Relaxed structures from a DFT study of interstitial Si at the C core of the basal 90° Shockley partial in SiC (P63mc)

They can include metastable forms and reference structures, such as a clean host or a free molecule. Learned potentials proposed many of the starting structures, and made any amorphous part.

The defect in the perfect supercell (C448Si449), relaxed in r2SCAN:
897
Lattice="18.6574 -20.1532 -1.5388 18.6574 20.1532 1.5388 0 0 12.3107" pbc="T T T"
Si 17.77 -17.637 -0.006
C 17.77 -15.743 -0.003
Si 15.993 -15.12 -0.003
Si 21.324 -15.118 -0.002
C 15.994 -13.231 -0.001
C 21.323 -13.23 0.001
Si 14.218 -12.599 -0.001
Si 19.546 -12.599 0
Si 24.875 -12.598 0.004
C 14.218 -10.704 -0.001
C 19.545 -10.704 0.001
C 24.871 -10.704 0.006
Si 10.668 -10.079 -0.002
Si 15.994 -10.08 0
Si 21.32 -10.08 0.003
Si 26.646 -10.081 0.009
C 10.67 -8.191 -0.002
C 15.994 -8.191 0.001
C 21.318 -8.191 0.005
C 26.64 -8.193 0.013
Si 7.123 -7.559 -0.003
Si 12.446 -7.559 -0.001
Si 17.769 -7.559 0.002
Si 23.093 -7.559 0.008
Si 28.412 -7.562 0.018
C 7.13 -5.665 -0.003
C 12.447 -5.664 -0.001
C 17.769 -5.664 0.003
C 23.09 -5.664 0.009
C 28.394 -5.664 0.031
Si 5.358 -5.04 -0.003
Si 10.673 -5.039 -0.002
Si 15.994 -5.04 0.001
Si 21.316 -5.04 0.006
Si 26.625 -5.038 0.018
C 5.351 -3.151 -0.005
C 10.671 -3.15 -0.002
C 15.993 -3.151 0.001
C 21.315 -3.151 0.005
C 26.633 -3.148 0.011
Si 3.575 -2.521 -0.007
Si 8.896 -2.519 -0.004
Si 14.219 -2.519 0
Si 19.541 -2.519 0.003
Si 24.861 -2.518 0.008
Si 30.155 -2.5 0.029
C 3.564 -0.626 -0.008
C 8.892 -0.624 -0.003
C 14.217 -0.623 0.001
C 19.542 -0.624 0.003
C 24.866 -0.623 0.006
C 30.186 -0.612 0.006
C 35.539 -0.639 -0.008
Si 15.993 0.001 0.002
Si 21.318 0 0.004
Si 26.642 0.002 0.006
Si 31.975 -0.005 0.001
Si 31.79 -5.037 0.128
C 31.907 -3.127 0.072
C 18.66 -18.267 1.532
Si 20.437 -17.636 1.534
C 15.104 -15.742 1.535
C 20.436 -15.741 1.537
Si 18.659 -15.118 1.536
C 13.329 -13.229 1.538
C 18.658 -13.229 1.538
C 23.988 -13.229 1.542
Si 16.882 -12.599 1.538
Si 22.21 -12.598 1.54
C 11.555 -10.703 1.537
C 16.881 -10.704 1.539
C 22.208 -10.704 1.542
Si 13.331 -10.079 1.538
Si 18.657 -10.08 1.54
Si 23.983 -10.08 1.545
C 8.009 -8.191 1.535
C 13.332 -8.191 1.538
C 18.656 -8.191 1.541
C 23.979 -8.191 1.548
Si 9.785 -7.559 1.536
Si 15.108 -7.559 1.539
Si 20.431 -7.559 1.544
C 9.788 -5.664 1.536
C 15.108 -5.664 1.54
C 20.43 -5.664 1.544
Si 8.015 -5.039 1.535
Si 13.334 -5.039 1.538
Si 18.655 -5.04 1.542
C 8.011 -3.15 1.534
C 13.333 -3.15 1.538
C 18.654 -3.151 1.542
C 23.974 -3.15 1.547
Si 6.236 -2.518 1.532
Si 11.558 -2.518 1.537
Si 16.88 -2.519 1.541
Si 22.201 -2.519 1.545
C 0.896 -0.628 1.528
C 6.229 -0.624 1.533
C 11.555 -0.623 1.538
C 16.88 -0.624 1.541
C 22.204 -0.624 1.543
C 27.528 -0.622 1.547
C 32.869 -0.622 1.543
Si 2.674 -0.002 1.53
Si 8.004 0 1.535
Si 13.33 0.001 1.539
Si 18.656 0 1.542
Si 23.98 0 1.544
Si 29.306 0.004 1.547
Si 34.648 -0.005 1.533
C 2.669 1.886 1.533
C 8.001 1.889 1.538
C 13.33 1.89 1.541
C 18.657 1.889 1.542
C 23.985 1.889 1.542
C 29.313 1.891 1.543
C 34.65 1.883 1.533
Si 4.446 2.518 1.536
Si 9.777 2.52 1.54
Si 15.106 2.521 1.542
Si 20.434 2.519 1.541
Si 25.762 2.52 1.542
Si 31.093 2.518 1.539
C 4.444 4.412 1.539
C 9.775 4.414 1.542
C 15.106 4.416 1.543
C 20.436 4.414 1.54
C 25.765 4.414 1.54
C 31.096 4.412 1.538
Si 7.997 5.036 1.542
Si 13.329 5.039 1.543
Si 18.659 5.038 1.541
Si 23.99 5.037 1.54
Si 29.32 5.037 1.54
C 7.995 6.923 1.544
C 13.328 6.929 1.546
C 18.661 6.926 1.541
C 23.993 6.925 1.538
C 29.322 6.925 1.539
Si 11.547 7.554 1.547
Si 16.884 7.558 1.545
Si 22.217 7.555 1.539
Si 27.546 7.556 1.538
C 22.221 9.449 1.538
C 16.887 9.454 1.549
C 27.549 9.45 1.536
Si 18.67 10.068 1.544
Si 23.998 10.073 1.537
C 18.677 11.953 1.543
C 24.004 11.962 1.535
Si 20.457 12.592 1.537
C 20.481 14.487 1.539
Si 18.712 15.111 1.54
C 18.675 16.996 1.521
C 29.297 -8.198 1.559
Si 25.753 -7.559 1.552
C 25.744 -5.664 1.557
C 30.993 -5.682 1.645
Si 23.972 -5.039 1.55
Si 29.246 -5.038 1.59
C 29.278 -3.15 1.565
Si 27.512 -2.516 1.556
Si 32.849 -2.511 1.561
C 11.542 9.445 1.551
Si 13.316 10.069 1.555
C 13.303 11.952 1.563
Si 15.079 12.573 1.58
Si 16.897 17.627 1.555
C 14.937 14.426 1.748
C 17.763 14.487 3.05
Si 17.771 -17.634 3.071
C 17.77 -15.74 3.074
Si 15.993 -15.118 3.075
Si 21.325 -15.117 3.076
C 15.994 -13.229 3.076
C 21.323 -13.229 3.078
Si 14.217 -12.598 3.077
Si 19.546 -12.598 3.078
Si 24.875 -12.598 3.082
C 14.218 -10.703 3.077
C 19.544 -10.704 3.079
C 24.872 -10.704 3.084
Si 10.668 -10.079 3.076
Si 15.994 -10.08 3.078
Si 21.32 -10.08 3.081
Si 26.647 -10.08 3.087
C 10.671 -8.191 3.075
C 15.994 -8.191 3.078
C 21.317 -8.191 3.083
C 26.64 -8.192 3.092
Si 7.123 -7.559 3.073
Si 12.446 -7.559 3.076
Si 17.769 -7.559 3.08
Si 23.092 -7.559 3.086
Si 28.413 -7.56 3.1
C 7.129 -5.664 3.072
C 12.449 -5.664 3.076
C 17.769 -5.664 3.081
C 23.088 -5.664 3.088
C 28.386 -5.666 3.121
Si 5.356 -5.039 3.069
Si 10.676 -5.039 3.074
Si 15.994 -5.04 3.079
Si 21.314 -5.04 3.084
Si 26.621 -5.039 3.103
Si 31.965 -5.04 3.126
C 10.673 -3.15 3.075
C 15.993 -3.151 3.079
C 21.314 -3.151 3.083
C 26.629 -3.15 3.093
C 31.972 -3.153 3.098
C 5.348 -3.15 3.068
Si 3.571 -2.517 3.065
Si 8.898 -2.518 3.072
Si 14.219 -2.519 3.078
Si 19.541 -2.519 3.081
Si 24.859 -2.518 3.088
Si 30.191 -2.52 3.091
C 3.565 -0.624 3.068
C 8.893 -0.623 3.074
C 14.217 -0.623 3.078
C 19.542 -0.624 3.081
C 24.867 -0.623 3.084
C 30.201 -0.625 3.083
C 35.541 -0.627 3.069
Si 0.005 -0.002 3.067
Si 5.341 0 3.071
Si 10.668 0.001 3.076
Si 15.993 0 3.08
Si 21.318 0 3.082
Si 26.644 0.001 3.085
Si 31.98 0 3.082
C 5.336 1.888 3.074
C 10.666 1.889 3.079
C 15.993 1.889 3.08
C 21.321 1.888 3.08
C 26.649 1.889 3.082
C 31.982 1.888 3.078
Si 7.112 2.519 3.077
Si 12.442 2.521 3.08
Si 17.77 2.52 3.08
Si 23.098 2.519 3.081
Si 28.427 2.52 3.081
Si 33.76 2.517 3.073
C 7.11 4.413 3.08
C 12.441 4.416 3.082
C 17.77 4.414 3.08
C 23.101 4.413 3.079
C 28.43 4.414 3.079
Si 5.332 5.036 3.078
Si 10.663 5.037 3.082
Si 15.994 5.039 3.082
Si 21.325 5.036 3.079
Si 26.654 5.037 3.079
Si 31.985 5.036 3.076
C 10.661 6.925 3.086
C 15.995 6.928 3.084
C 21.327 6.924 3.078
C 26.658 6.925 3.077
Si 8.882 7.554 3.084
Si 14.216 7.557 3.086
Si 19.551 7.554 3.08
Si 24.882 7.555 3.077
Si 30.211 7.556 3.077
C 8.877 9.447 3.087
C 19.556 9.447 3.081
C 24.886 9.449 3.075
C 14.215 9.451 3.091
Si 10.652 10.069 3.09
Si 15.995 10.07 3.092
Si 21.334 10.072 3.077
Si 26.662 10.074 3.075
C 15.993 11.955 3.099
C 21.34 11.96 3.074
Si 12.41 12.583 3.113
Si 17.772 12.589 3.072
Si 23.117 12.593 3.074
C 23.127 14.488 3.074
Si 15.978 15.111 3.123
Si 21.355 15.113 3.073
C 15.981 16.996 3.075
C 21.34 17.002 3.068
Si 19.562 17.631 3.067
C 18.663 -18.26 4.608
Si 20.44 -17.632 4.611
C 15.105 -15.741 4.614
C 20.437 -15.739 4.615
Si 18.659 -15.118 4.614
C 13.329 -13.229 4.616
C 18.658 -13.229 4.616
C 23.988 -13.228 4.62
Si 16.881 -12.599 4.616
Si 22.211 -12.598 4.618
C 11.555 -10.703 4.615
C 16.881 -10.704 4.617
C 22.208 -10.703 4.62
Si 13.331 -10.079 4.616
Si 18.657 -10.08 4.618
Si 23.984 -10.079 4.623
C 8.01 -8.191 4.611
C 13.332 -8.191 4.616
C 18.655 -8.191 4.619
C 23.98 -8.191 4.626
C 29.314 -8.188 4.634
Si 9.785 -7.559 4.613
Si 15.108 -7.559 4.617
Si 20.43 -7.559 4.621
Si 25.753 -7.559 4.631
C 9.791 -5.664 4.612
C 15.108 -5.664 4.618
C 20.428 -5.664 4.622
C 25.742 -5.665 4.637
Si 8.019 -5.039 4.608
Si 13.334 -5.039 4.616
Si 18.654 -5.04 4.62
Si 23.971 -5.039 4.63
Si 29.304 -5.039 4.644
C 13.333 -3.15 4.616
C 18.654 -3.151 4.62
C 23.973 -3.151 4.625
C 29.303 -3.151 4.63
C 8.013 -3.15 4.609
Si 6.239 -2.517 4.605
Si 11.558 -2.519 4.614
Si 16.88 -2.519 4.619
Si 22.2 -2.519 4.623
Si 27.527 -2.519 4.627
Si 32.87 -2.52 4.625
C 0.899 -0.623 4.602
C 6.231 -0.623 4.609
C 11.555 -0.623 4.615
C 16.879 -0.624 4.619
C 22.204 -0.624 4.621
C 27.534 -0.624 4.622
C 32.873 -0.624 4.619
Si 2.676 0.001 4.606
Si 8.005 0.001 4.612
Si 13.33 0.001 4.617
Si 18.655 0 4.619
Si 23.98 0 4.622
Si 29.313 -0.001 4.622
Si 34.651 0.002 4.609
C 2.671 1.889 4.611
C 8.002 1.889 4.615
C 13.329 1.89 4.619
C 18.657 1.889 4.619
C 23.985 1.888 4.62
C 29.316 1.888 4.619
C 34.65 1.889 4.61
Si 4.447 2.519 4.613
Si 9.777 2.52 4.618
Si 15.106 2.521 4.62
Si 20.434 2.519 4.619
Si 25.762 2.52 4.62
Si 31.093 2.52 4.616
C 4.445 4.413 4.617
C 9.776 4.414 4.621
C 15.106 4.415 4.621
C 20.436 4.413 4.618
C 25.765 4.414 4.618
C 31.096 4.414 4.615
Si 7.998 5.037 4.62
Si 13.329 5.039 4.622
Si 18.659 5.036 4.619
Si 23.99 5.036 4.617
Si 29.32 5.037 4.617
C 7.995 6.925 4.622
C 13.328 6.927 4.625
C 18.661 6.924 4.619
C 23.993 6.924 4.616
C 29.322 6.926 4.616
Si 11.55 7.557 4.625
Si 16.884 7.556 4.623
Si 22.217 7.554 4.616
Si 27.547 7.556 4.615
C 16.887 9.45 4.628
C 22.222 9.448 4.614
C 27.549 9.45 4.614
C 11.548 9.452 4.628
Si 13.326 10.075 4.631
Si 18.665 10.073 4.617
Si 23.999 10.073 4.613
C 13.322 11.963 4.639
C 18.666 11.963 4.611
C 24.004 11.961 4.611
Si 15.102 12.594 4.638
Si 20.446 12.593 4.609
C 20.447 14.489 4.601
Si 18.664 15.113 4.596
C 18.665 17.001 4.599
Si 16.884 17.631 4.609
C 31.086 -5.662 4.661
C 15.094 14.489 4.657
Si 17.772 -17.635 6.15
Si 7.125 -7.56 6.148
C 7.136 -5.665 6.143
Si 5.367 -5.039 6.134
C 5.356 -3.15 6.139
Si 3.582 -2.517 6.133
Si 8.897 -2.519 6.15
C 3.568 -0.623 6.142
C 35.551 -0.611 6.14
Si 0.011 0.009 6.14
Si 5.342 0.001 6.147
C 21.339 11.96 6.144
Si 23.116 12.593 6.146
C 17.779 14.49 6.135
C 23.124 14.489 6.141
Si 21.349 15.115 6.134
C 15.996 17.005 6.144
C 21.34 17.004 6.138
Si 19.561 17.636 6.136
C 17.771 -15.741 6.153
Si 15.993 -15.119 6.154
Si 21.325 -15.117 6.154
C 15.994 -13.23 6.155
C 21.323 -13.229 6.157
Si 14.217 -12.598 6.155
Si 19.546 -12.599 6.156
Si 24.876 -12.597 6.159
C 14.218 -10.704 6.155
C 19.544 -10.704 6.157
C 24.874 -10.702 6.161
Si 10.668 -10.079 6.154
Si 15.994 -10.08 6.156
Si 21.32 -10.08 6.159
Si 26.651 -10.077 6.165
C 10.67 -8.19 6.153
C 15.994 -8.191 6.156
C 21.317 -8.191 6.16
C 26.647 -8.189 6.168
Si 12.446 -7.559 6.154
Si 17.769 -7.559 6.158
Si 23.092 -7.559 6.164
Si 28.424 -7.556 6.173
C 12.448 -5.664 6.155
C 17.768 -5.664 6.159
C 23.086 -5.664 6.166
C 28.415 -5.663 6.178
Si 10.674 -5.039 6.152
Si 15.994 -5.04 6.157
Si 21.313 -5.04 6.162
Si 26.638 -5.039 6.17
Si 31.988 -5.033 6.194
C 10.671 -3.15 6.153
C 15.993 -3.151 6.157
C 21.314 -3.151 6.161
C 26.636 -3.151 6.164
C 31.974 -3.147 6.159
Si 14.218 -2.519 6.156
Si 19.54 -2.519 6.159
Si 24.863 -2.519 6.162
Si 30.195 -2.519 6.165
C 8.892 -0.624 6.152
C 14.217 -0.624 6.156
C 19.542 -0.624 6.159
C 24.868 -0.624 6.16
C 30.202 -0.623 6.161
Si 10.667 0.001 6.154
Si 15.993 0 6.158
Si 21.318 0 6.159
Si 26.645 0 6.16
Si 31.981 0.004 6.157
C 5.337 1.889 6.152
C 10.666 1.889 6.157
C 15.993 1.889 6.158
C 21.321 1.888 6.158
C 26.65 1.889 6.158
C 31.982 1.891 6.154
Si 7.113 2.52 6.154
Si 12.442 2.521 6.158
Si 17.769 2.52 6.158
Si 23.098 2.519 6.158
Si 28.427 2.52 6.157
Si 33.761 2.518 6.152
C 7.11 4.414 6.158
C 12.441 4.416 6.16
C 17.77 4.414 6.158
C 23.101 4.413 6.157
C 28.431 4.414 6.155
Si 5.333 5.037 6.156
Si 10.664 5.039 6.16
Si 15.994 5.039 6.16
Si 21.325 5.036 6.157
Si 26.655 5.037 6.156
Si 31.985 5.036 6.154
C 10.662 6.928 6.163
C 15.994 6.927 6.162
C 21.328 6.923 6.155
C 26.658 6.925 6.155
Si 8.884 7.557 6.162
Si 14.217 7.559 6.164
Si 19.552 7.553 6.155
Si 24.882 7.555 6.154
Si 30.211 7.556 6.155
C 19.556 9.446 6.152
C 24.887 9.449 6.151
C 8.882 9.452 6.164
C 14.218 9.454 6.169
Si 10.659 10.077 6.168
Si 15.997 10.077 6.167
Si 21.334 10.071 6.15
Si 26.663 10.073 6.152
C 15.998 11.965 6.172
Si 12.434 12.598 6.181
Si 17.779 12.593 6.151
Si 15.996 15.117 6.174
C 18.662 -18.268 7.687
Si 20.438 -17.636 7.689
C 15.105 -15.744 7.692
C 20.437 -15.741 7.692
Si 18.659 -15.119 7.692
C 13.329 -13.23 7.694
C 18.658 -13.23 7.694
C 23.988 -13.228 7.697
Si 16.882 -12.599 7.694
Si 22.211 -12.598 7.696
C 11.555 -10.703 7.693
C 16.881 -10.704 7.694
C 22.209 -10.703 7.697
Si 13.331 -10.08 7.694
Si 18.657 -10.08 7.696
Si 23.984 -10.079 7.7
C 8.008 -8.19 7.689
C 13.332 -8.191 7.694
C 18.656 -8.191 7.697
C 23.981 -8.19 7.702
C 29.317 -8.186 7.712
Si 9.784 -7.559 7.691
Si 15.107 -7.559 7.695
Si 20.43 -7.559 7.699
Si 25.756 -7.558 7.705
C 9.788 -5.664 7.691
C 15.108 -5.664 7.696
C 20.428 -5.664 7.7
C 25.749 -5.664 7.706
C 31.088 -5.653 7.732
Si 8.015 -5.04 7.687
Si 13.333 -5.039 7.694
Si 18.654 -5.04 7.698
Si 23.975 -5.039 7.703
Si 29.304 -5.035 7.714
C 8.01 -3.151 7.688
C 13.332 -3.15 7.694
C 18.654 -3.151 7.698
C 23.976 -3.15 7.701
C 29.294 -3.147 7.7
Si 6.235 -2.519 7.684
Si 11.557 -2.519 7.692
Si 16.88 -2.519 7.696
Si 22.202 -2.519 7.699
Si 27.523 -2.518 7.7
Si 32.858 -2.494 7.678
C 0.905 -0.613 7.673
C 6.228 -0.624 7.687
C 11.555 -0.624 7.693
C 16.88 -0.624 7.696
C 22.205 -0.624 7.698
C 27.531 -0.623 7.698
C 32.871 -0.608 7.694
Si 2.679 0.004 7.682
Si 8.004 0 7.691
Si 13.33 0.001 7.695
Si 18.655 0 7.697
Si 23.981 0 7.698
Si 29.308 0.004 7.697
Si 34.656 -0.001 7.687
C 2.673 1.891 7.688
C 8.001 1.888 7.693
C 13.329 1.89 7.697
C 18.657 1.889 7.697
C 23.985 1.888 7.697
C 29.314 1.892 7.695
C 34.652 1.888 7.689
Si 4.449 2.52 7.691
Si 9.777 2.52 7.695
Si 15.106 2.521 7.697
Si 20.434 2.519 7.697
Si 25.762 2.519 7.696
Si 31.094 2.519 7.694
C 4.445 4.414 7.694
C 9.775 4.415 7.698
C 15.106 4.416 7.699
C 20.436 4.413 7.696
C 25.766 4.414 7.695
C 31.096 4.413 7.693
Si 7.998 5.038 7.697
Si 13.329 5.04 7.7
Si 18.659 5.037 7.696
Si 23.99 5.036 7.695
Si 29.32 5.037 7.694
C 7.997 6.927 7.7
C 13.329 6.929 7.703
C 18.661 6.925 7.695
C 23.993 6.924 7.693
C 29.322 6.925 7.694
Si 11.551 7.56 7.702
Si 16.884 7.558 7.7
Si 22.218 7.553 7.692
Si 27.546 7.556 7.693
C 22.223 9.447 7.688
C 11.552 9.456 7.706
C 16.888 9.453 7.703
C 27.549 9.45 7.692
Si 13.329 10.082 7.709
Si 18.67 10.067 7.69
Si 23.999 10.072 7.688
C 13.33 11.972 7.717
C 18.676 11.95 7.681
C 24.006 11.96 7.683
Si 15.111 12.607 7.713
Si 20.454 12.591 7.681
C 15.118 14.5 7.723
C 20.473 14.488 7.67
Si 18.698 15.114 7.651
C 18.676 17.008 7.674
Si 16.892 17.655 7.662
Si 17.768 -17.643 9.226
C 17.769 -15.746 9.23
Si 15.993 -15.12 9.231
Si 21.324 -15.118 9.232
C 15.994 -13.231 9.232
C 21.323 -13.23 9.234
Si 14.218 -12.599 9.232
Si 19.546 -12.599 9.233
Si 24.876 -12.597 9.236
C 14.218 -10.704 9.232
C 19.545 -10.704 9.234
C 24.873 -10.703 9.238
Si 10.668 -10.079 9.231
Si 15.994 -10.08 9.233
Si 21.32 -10.079 9.236
Si 26.648 -10.079 9.241
C 10.67 -8.19 9.231
C 15.994 -8.191 9.234
C 21.318 -8.191 9.238
C 26.643 -8.191 9.244
Si 7.123 -7.559 9.228
Si 12.445 -7.559 9.232
Si 17.769 -7.559 9.236
Si 23.093 -7.559 9.24
Si 28.418 -7.559 9.248
C 7.131 -5.665 9.227
C 12.447 -5.664 9.232
C 17.768 -5.664 9.236
C 23.09 -5.664 9.241
C 28.404 -5.663 9.247
Si 5.36 -5.041 9.222
Si 10.673 -5.039 9.23
Si 15.994 -5.04 9.235
Si 21.316 -5.04 9.239
Si 26.633 -5.038 9.243
C 5.351 -3.152 9.223
C 10.671 -3.15 9.231
C 15.993 -3.15 9.235
C 21.316 -3.151 9.238
C 26.636 -3.149 9.241
C 31.934 -3.104 9.198
Si 3.575 -2.521 9.219
Si 8.895 -2.519 9.228
Si 14.218 -2.519 9.233
Si 19.541 -2.519 9.236
Si 24.863 -2.518 9.24
Si 30.169 -2.499 9.231
C 3.563 -0.625 9.223
C 8.892 -0.624 9.23
C 14.217 -0.623 9.234
C 19.542 -0.624 9.236
C 24.867 -0.624 9.237
C 30.188 -0.61 9.239
C 35.55 -0.639 9.219
Si 0.008 -0.005 9.22
Si 5.34 -0.001 9.226
Si 10.667 0 9.232
Si 15.993 0.001 9.235
Si 21.319 0 9.236
Si 26.644 0.001 9.237
Si 31.976 -0.001 9.237
C 5.336 1.888 9.23
C 10.666 1.889 9.234
C 15.993 1.89 9.236
C 21.321 1.888 9.236
C 26.649 1.89 9.235
C 31.981 1.888 9.234
Si 7.112 2.519 9.232
Si 12.441 2.521 9.236
Si 17.77 2.52 9.236
Si 23.098 2.519 9.236
Si 28.427 2.522 9.234
Si 33.761 2.513 9.23
C 7.11 4.413 9.235
C 12.441 4.416 9.238
C 17.77 4.415 9.236
C 23.101 4.413 9.234
C 28.43 4.415 9.233
Si 5.333 5.037 9.234
Si 10.664 5.039 9.237
Si 15.994 5.04 9.238
Si 21.325 5.036 9.234
Si 26.654 5.037 9.233
Si 31.985 5.035 9.232
C 10.663 6.928 9.24
C 15.995 6.93 9.24
C 21.328 6.924 9.233
C 26.657 6.926 9.232
Si 8.885 7.558 9.239
Si 14.218 7.562 9.242
Si 19.552 7.553 9.233
Si 24.882 7.556 9.232
Si 30.211 7.555 9.232
C 19.558 9.445 9.229
C 8.884 9.453 9.242
C 14.22 9.458 9.247
C 24.885 9.45 9.229
Si 10.661 10.079 9.245
Si 16 10.08 9.243
Si 21.337 10.068 9.225
Si 26.662 10.074 9.23
C 21.348 11.954 9.216
Si 17.799 12.584 9.217
Si 23.125 12.591 9.22
C 17.849 14.466 9.177
C 23.157 14.486 9.207
Si 21.4 15.114 9.187
Si 16.067 15.171 9.225
C 21.365 17.002 9.205
C 15.98 17.05 9.173
Si 19.596 17.652 9.196
Si 31.929 -4.983 9.299
C 16.005 11.974 9.25
Si 12.437 12.608 9.256
C 20.573 14.47 10.725
Si 18.861 15.115 10.659
C 18.759 17.025 10.736
Si 16.929 17.601 10.701
C 18.658 -18.27 10.766
Si 20.436 -17.638 10.767
C 15.104 -15.746 10.769
C 20.435 -15.743 10.77
Si 18.658 -15.12 10.769
C 13.33 -13.23 10.771
C 18.658 -13.231 10.771
C 23.988 -13.229 10.774
Si 16.882 -12.599 10.771
Si 22.211 -12.598 10.773
C 11.555 -10.703 10.77
C 16.881 -10.704 10.772
C 22.208 -10.704 10.775
Si 13.331 -10.08 10.771
Si 18.657 -10.08 10.773
Si 23.984 -10.079 10.777
C 8.008 -8.19 10.768
C 13.332 -8.191 10.771
C 18.656 -8.191 10.774
C 23.98 -8.191 10.779
C 29.298 -8.202 10.788
Si 9.784 -7.559 10.769
Si 15.107 -7.559 10.772
Si 20.431 -7.559 10.776
Si 25.755 -7.559 10.783
C 9.787 -5.664 10.769
C 15.108 -5.664 10.773
C 20.43 -5.664 10.777
C 25.749 -5.663 10.784
C 31.008 -5.687 10.823
Si 8.014 -5.04 10.768
Si 13.333 -5.039 10.771
Si 18.655 -5.04 10.775
Si 23.975 -5.039 10.78
Si 29.262 -5.037 10.795
C 8.01 -3.151 10.767
C 13.332 -3.15 10.772
C 18.655 -3.151 10.775
C 23.976 -3.15 10.779
C 29.293 -3.144 10.784
Si 32.789 -2.552 10.78
Si 6.234 -2.52 10.765
Si 11.557 -2.519 10.77
Si 16.88 -2.519 10.774
Si 22.202 -2.519 10.777
Si 27.52 -2.515 10.781
C 0.9 -0.622 10.764
C 6.228 -0.625 10.766
C 11.555 -0.624 10.771
C 16.88 -0.624 10.774
C 22.205 -0.624 10.776
C 27.527 -0.621 10.778
C 32.858 -0.639 10.776
Si 2.676 0 10.764
Si 8.004 0 10.768
Si 13.33 0.001 10.773
Si 18.656 0 10.775
Si 23.981 0 10.776
Si 29.302 0.01 10.777
Si 34.644 -0.024 10.758
C 2.671 1.887 10.767
C 8.001 1.888 10.771
C 13.33 1.89 10.774
C 18.657 1.889 10.775
C 23.985 1.888 10.775
C 29.312 1.895 10.774
C 34.649 1.873 10.766
Si 4.447 2.518 10.769
Si 9.777 2.52 10.773
Si 15.106 2.521 10.775
Si 20.434 2.519 10.774
Si 25.762 2.52 10.774
Si 31.093 2.519 10.772
C 4.445 4.413 10.772
C 9.775 4.414 10.775
C 15.106 4.417 10.776
C 20.436 4.414 10.774
C 25.766 4.414 10.773
C 31.096 4.413 10.772
Si 7.998 5.037 10.774
Si 13.329 5.041 10.777
Si 18.659 5.038 10.774
Si 23.99 5.037 10.773
Si 29.32 5.037 10.772
C 7.996 6.925 10.776
C 13.329 6.931 10.78
C 18.661 6.928 10.774
C 23.993 6.925 10.771
C 29.322 6.925 10.771
Si 11.551 7.559 10.78
Si 16.884 7.561 10.779
Si 22.217 7.555 10.771
Si 27.546 7.556 10.771
C 22.221 9.449 10.769
C 11.55 9.454 10.784
C 16.888 9.46 10.783
C 27.548 9.451 10.77
Si 13.328 10.08 10.786
Si 18.674 10.068 10.767
Si 23.998 10.073 10.768
C 13.329 11.974 10.796
C 18.687 11.951 10.758
C 24.004 11.962 10.765
Si 15.114 12.584 10.797
Si 20.476 12.581 10.756
C 15.102 14.49 10.78
Si 16.742 15.367 11.497
Si 0.005 -0.005 12.301
Si 5.34 -0.001 12.305
Si 10.667 0.001 12.309
C 5.336 1.887 12.308
C 10.666 1.889 12.311
C 15.993 1.89 12.313
C 21.321 1.888 12.313
C 26.649 1.89 12.314
C 31.98 1.885 12.311
Si 7.112 2.519 12.31
Si 12.441 2.521 12.313
Si 17.77 2.52 12.313
Si 23.098 2.519 12.313
Si 28.426 2.522 12.314
Si 33.76 2.511 12.305
C 7.11 4.413 12.312
C 12.441 4.416 12.315
C 17.77 4.415 12.313
C 23.101 4.414 12.312
C 28.43 4.415 12.312
Si 5.332 5.036 12.311
Si 10.663 5.038 12.314
Si 15.994 5.04 12.315
Si 21.325 5.037 12.312
Si 26.654 5.038 12.312
Si 31.985 5.034 12.31
C 10.661 6.926 12.316
C 15.995 6.93 12.317
C 21.328 6.925 12.311
C 26.657 6.926 12.31
Si 8.882 7.554 12.316
Si 14.219 7.562 12.319
Si 19.552 7.555 12.312
Si 24.881 7.556 12.31
Si 30.211 7.555 12.31
C 8.876 9.446 12.319
C 19.556 9.449 12.311
C 14.22 9.461 12.325
C 24.884 9.45 12.308
Si 10.651 10.068 12.323
Si 16 10.086 12.326
Si 21.335 10.071 12.309
Si 26.662 10.074 12.308
C 16.008 11.995 12.339
C 21.343 11.96 12.307
Si 12.409 12.584 12.336
Si 17.817 12.572 12.305
Si 23.121 12.593 12.306
C 18.036 14.425 12.265
C 23.139 14.487 12.306
Si 21.373 15.111 12.305
C 15.997 17.027 12.315
C 21.354 16.998 12.303
Si 19.583 17.642 12.293
Si 14.913 15.367 12.555
